Relaxed surfaces of TaMo2B2 (Cmmm)

Miller indices refer to the conventional cell with roughly a = 8.5 Å, b = 8.5 Å, c = 3.2 Å. A slab's termination, or an adsorbate's site, needn't be the most stable one. Unless it was free, the lattice is the bulk crystal's, which may come from another functional.

A (201) slab (32 B, 32 Mo and 16 Ta atoms), relaxed in r2SCAN:
80
Lattice="6.8445 0 0 -3.1505 13.3215 0 0 0 25.1998" pbc="T T F"
B 0.485 0.711 7.66
B 3.113 12.689 7.66
Ta 5.166 1.339 7.949
Ta 3.504 8.039 7.973
B 3.223 2.878 8.106
B 1.652 9.503 8.111
Mo 2.648 0.58 8.65
Mo 3.77 10.592 8.647
Mo 5.3 3.933 8.721
Mo 1.118 7.24 8.708
Mo 0.894 2.677 8.764
Mo 1.296 11.842 8.771
Mo 2.781 5.024 8.858
Mo -0.564 9.458 8.861
B 0.55 4.956 9.337
B -0.978 11.633 9.427
Ta -1.342 6.479 9.663
Ta -2.889 13.112 9.759
B 4.735 0.454 10.045
B 5.913 1.941 10.045
B 3.17 7.088 10.01
B 4.373 8.614 10.002
Ta 3.622 2.537 10.424
Ta 2.071 9.201 10.422
B 1.69 4.057 10.574
B 0.146 10.736 10.576
Mo 1.149 1.806 11.309
Mo -0.559 3.974 11.289
Mo 3.793 5.131 11.299
Mo 1.276 6.282 11.285
Mo -0.418 8.443 11.29
Mo -2.13 10.628 11.294
Mo 2.208 11.783 11.309
Mo -0.298 12.951 11.293
B -0.964 6.178 12.038
B -2.547 12.842 12.07
Ta 5.542 1.038 12.237
Ta 3.972 7.684 12.213
B 3.213 1.632 12.602
B 4.419 3.154 12.602
B 1.65 8.288 12.597
B 2.856 9.81 12.598
Ta 2.098 3.759 12.987
Ta 0.528 10.405 12.963
B -1.379 11.922 13.13
B 0.189 5.265 13.161
Mo 1.355 0.815 13.905
Mo -0.357 2.999 13.91
Mo 4.793 5.16 13.914
Mo 2.276 6.311 13.901
Mo -0.216 7.468 13.91
Mo -1.924 9.636 13.89
Mo 3.217 11.813 13.906
Mo 0.711 12.981 13.89
B 5.923 0.706 14.624
B 4.379 7.385 14.626
Ta 3.998 2.241 14.777
Ta 2.448 8.906 14.776
B 1.696 2.828 15.198
B 2.899 4.354 15.19
B 0.157 9.502 15.154
B 1.334 10.989 15.155
Ta -1.037 11.652 15.441
Ta 0.567 4.963 15.537
B -2.948 13.131 15.773
B -1.326 6.487 15.863
Mo -0.211 1.985 16.339
Mo 3.288 6.418 16.341
Mo -1.669 8.766 16.436
Mo 1.623 12.922 16.429
Mo 4.951 4.203 16.491
Mo 0.769 7.509 16.479
Mo 2.299 0.851 16.553
Mo 3.421 10.863 16.55
B 4.417 1.939 17.088
B 2.846 8.564 17.094
Ta 2.565 3.404 17.226
Ta 0.903 10.104 17.251
B -1.26 10.732 17.54
B -0.194 12.075 17.54

A (130) slab (32 B, 32 Mo and 16 Ta atoms), relaxed in r2SCAN:
80
Lattice="6.4321 0 0 0 13.5749 0 0 0 25.6557" pbc="T T F"
Mo 0 13.451 7.6
B 0 2.463 8.026
B 0 5.933 7.999
B 3.216 5.942 7.989
B 3.216 2.557 8.119
Ta 1.612 4.2 8.277
Ta 4.82 4.2 8.277
Mo 3.216 9.572 8.737
Mo 0 9.65 8.718
Mo 1.61 7.269 8.873
Mo 4.822 7.269 8.873
Mo 1.562 11.817 8.876
Mo 4.87 11.817 8.876
Ta 1.631 1.285 9.196
Ta 4.801 1.285 9.196
B 0 3.04 9.704
B 3.216 3.092 9.774
B 3.216 13.107 9.875
B 0 13.161 9.873
Mo 0 5.443 10.196
Mo 3.216 5.457 10.2
B 0 11.347 10.446
B 3.216 11.349 10.426
B 0 7.86 10.51
B 3.216 7.863 10.514
Ta 1.615 9.616 10.943
Ta 4.817 9.616 10.943
Mo 1.607 3.595 11.404
Mo 4.825 3.595 11.404
Mo 0 1.365 11.47
Mo 3.216 1.354 11.486
Mo 1.617 12.702 11.597
Mo 4.815 12.702 11.597
Ta 1.605 6.722 11.972
Ta 4.827 6.722 11.972
B 0 8.481 12.377
B 3.216 8.476 12.38
B 0 4.964 12.544
B 3.216 4.968 12.542
Mo 0 10.87 12.824
Mo 3.216 10.87 12.831
B 0 3.196 13.113
B 3.216 3.2 13.111
B 0 13.263 13.275
B 3.216 13.259 13.279
Ta 1.611 1.443 13.684
Ta 4.821 1.443 13.684
Mo 1.599 9.037 14.059
Mo 4.833 9.037 14.059
Mo 0 6.81 14.169
Mo 3.216 6.8 14.186
Mo 1.609 4.569 14.252
Mo 4.823 4.569 14.252
Ta 1.601 12.123 14.713
Ta 4.831 12.123 14.713
B 0 0.301 15.142
B 3.216 0.304 15.145
B 0 10.39 15.23
B 3.216 10.392 15.209
Mo 0 2.707 15.456
Mo 3.216 2.721 15.459
B 0 8.632 15.78
B 3.216 8.578 15.783
B 0 5.072 15.881
B 3.216 5.125 15.951
Ta 1.585 6.879 16.46
Ta 4.847 6.879 16.46
Mo 1.606 0.896 16.782
Mo 4.826 0.896 16.782
Mo 1.654 9.922 16.78
Mo 4.778 9.922 16.78
Mo 3.216 12.089 16.938
Mo 0 12.167 16.919
Ta 1.604 3.964 17.379
Ta 4.829 3.964 17.379
B 0 5.607 17.537
B 3.216 5.702 17.63
B 0 2.222 17.667
B 3.216 2.232 17.657
Mo 3.216 8.288 18.056
